Relaxed structures: SrAg2SiTe4

In SrAg2SiTe4, one Si atom in 4 was replaced by Ga, In or Sb. All runs used one cell of 32 atoms, in which the atoms and the lattice relaxed.

SrAg2SiTe4 (I222), relaxed in PBEsol:
{"group": "I222", "cell": {"a": 7.469, "b": 7.478, "c": 8.378}, "sites": [["Ag", "4i", 0, 0, 0.3253], ["Si", "2b", 0, 0.5, 0.5], ["Sr", "2d", 0, 0.5, 0], ["Te", "8k", 0.1995, 0.3049, 0.6692]]}

Ga substituting for Si in SrAg2SiTe4 (I222), 1 in 4, relaxed in r2SCAN:
{"group": "F222", "cell": {"a": 15.081, "b": 15.381, "c": 16.989}, "sites": [["Ag", "16k", 0.0013, 0.2487, 0.3377], ["Ag", "16k", 0.2463, 0.0064, 0.9125], ["Ga", "4d", 0.25, 0.25, 0.75], ["Si", "4a", 0, 0, 0], ["Si", "4b", 0, 0, 0.5], ["Si", "4c", 0.25, 0.25, 0.25], ["Sr", "8g", 0, 0, 0.2466], ["Sr", "8h", 0.25, 0.25, 0.5042], ["Te", "16k", 0.0965, 0.0961, 0.5847], ["Te", "16k", 0.0983, 0.0976, 0.082], ["Te", "16k", 0.148, 0.1508, 0.835], ["Te", "16k", 0.1544, 0.1528, 0.3343]]}

Ga substituting for Si in SrAg2SiTe4 (I222), 1 in 4, relaxed in PBEsol:
{"group": "F222", "cell": {"a": 14.887, "b": 14.99, "c": 16.675}, "sites": [["Ag", "16k", 0.0024, 0.2489, 0.4126], ["Ag", "16k", 0.2458, 0.0031, 0.8372], ["Ga", "4a", 0, 0, 0], ["Si", "4b", 0, 0, 0.5], ["Si", "4c", 0.25, 0.25, 0.25], ["Si", "4d", 0.25, 0.25, 0.75], ["Sr", "8g", 0, 0, 0.246], ["Sr", "8h", 0.25, 0.25, 0.5033], ["Te", "16k", 0.101, 0.0961, 0.4146], ["Te", "16k", 0.1023, 0.1026, 0.914], ["Te", "16k", 0.1482, 0.1516, 0.667], ["Te", "16k", 0.1509, 0.1524, 0.1641]]}

In substituting for Si in SrAg2SiTe4 (I222), 1 in 4, relaxed in r2SCAN:
{"group": "F222", "cell": {"a": 15.11, "b": 15.508, "c": 17.055}, "sites": [["Ag", "16k", 0.002, 0.2476, 0.3378], ["Ag", "16k", 0.2482, 0.0034, 0.9136], ["In", "4d", 0.25, 0.25, 0.75], ["Si", "4a", 0, 0, 0], ["Si", "4b", 0, 0, 0.5], ["Si", "4c", 0.25, 0.25, 0.25], ["Sr", "8g", 0, 0, 0.2455], ["Sr", "8h", 0.25, 0.25, 0.503], ["Te", "16k", 0.0966, 0.0952, 0.5848], ["Te", "16k", 0.0988, 0.097, 0.0819], ["Te", "16k", 0.1427, 0.1471, 0.8415], ["Te", "16k", 0.1546, 0.1532, 0.334]]}

In substituting for Si in SrAg2SiTe4 (I222), 1 in 4, relaxed in PBEsol:
{"group": "F222", "cell": {"a": 14.996, "b": 15.043, "c": 16.723}, "sites": [["Ag", "16k", 0.0009, 0.2458, 0.3373], ["Ag", "16k", 0.2489, 0.0005, 0.9136], ["In", "4d", 0.25, 0.25, 0.75], ["Si", "4a", 0, 0, 0], ["Si", "4b", 0, 0, 0.5], ["Si", "4c", 0.25, 0.25, 0.25], ["Sr", "8g", 0, 0, 0.2461], ["Sr", "8h", 0.25, 0.25, 0.5028], ["Te", "16k", 0.098, 0.0979, 0.5859], ["Te", "16k", 0.0987, 0.101, 0.0834], ["Te", "16k", 0.1421, 0.1441, 0.8431], ["Te", "16k", 0.1538, 0.1499, 0.3351]]}

Sb substituting for Si in SrAg2SiTe4 (I222), 1 in 4, relaxed in r2SCAN:
{"group": "F222", "cell": {"a": 15.047, "b": 15.8, "c": 17.073}, "sites": [["Ag", "16k", 0.0045, 0.2398, 0.6635], ["Ag", "16k", 0.2486, 0.0058, 0.414], ["Sb", "4d", 0.25, 0.25, 0.75], ["Si", "4a", 0, 0, 0], ["Si", "4b", 0, 0, 0.5], ["Si", "4c", 0.25, 0.25, 0.25], ["Sr", "8g", 0, 0, 0.2471], ["Sr", "8h", 0.25, 0.25, 0.0016], ["Te", "16k", 0.0966, 0.0956, 0.0837], ["Te", "16k", 0.0986, 0.0929, 0.5841], ["Te", "16k", 0.141, 0.1469, 0.8465], ["Te", "16k", 0.1534, 0.1552, 0.3334]]}

Sb substituting for Si in SrAg2SiTe4 (I222), 1 in 4, relaxed in PBEsol:
{"group": "F222", "cell": {"a": 14.944, "b": 15.127, "c": 16.808}, "sites": [["Ag", "16k", 0.0065, 0.2396, 0.665], ["Ag", "16k", 0.2491, 0.0087, 0.4146], ["Sb", "4d", 0.25, 0.25, 0.75], ["Si", "4a", 0, 0, 0], ["Si", "4b", 0, 0, 0.5], ["Si", "4c", 0.25, 0.25, 0.25], ["Sr", "8g", 0, 0, 0.2467], ["Sr", "8h", 0.25, 0.25, 0.0003], ["Te", "16k", 0.0959, 0.1019, 0.0849], ["Te", "16k", 0.1004, 0.0963, 0.5848], ["Te", "16k", 0.1406, 0.1398, 0.8493], ["Te", "16k", 0.1519, 0.1516, 0.3344]]}

Sb substituting for Si in SrAg2SiTe4 (I222), 1 in 4, relaxed in r2SCAN+D4:
{"group": "F222", "cell": {"a": 15.053, "b": 15.543, "c": 16.933}, "sites": [["Ag", "16k", 0.0036, 0.2418, 0.6628], ["Ag", "16k", 0.2486, 0.0062, 0.4134], ["Sb", "4d", 0.25, 0.25, 0.75], ["Si", "4a", 0, 0, 0], ["Si", "4b", 0, 0, 0.5], ["Si", "4c", 0.25, 0.25, 0.25], ["Sr", "8g", 0, 0, 0.2477], ["Sr", "8h", 0.25, 0.25, 0.0014], ["Te", "16k", 0.0963, 0.0976, 0.0837], ["Te", "16k", 0.0985, 0.0946, 0.584], ["Te", "16k", 0.1418, 0.1445, 0.8465], ["Te", "16k", 0.1532, 0.1537, 0.3333]]}
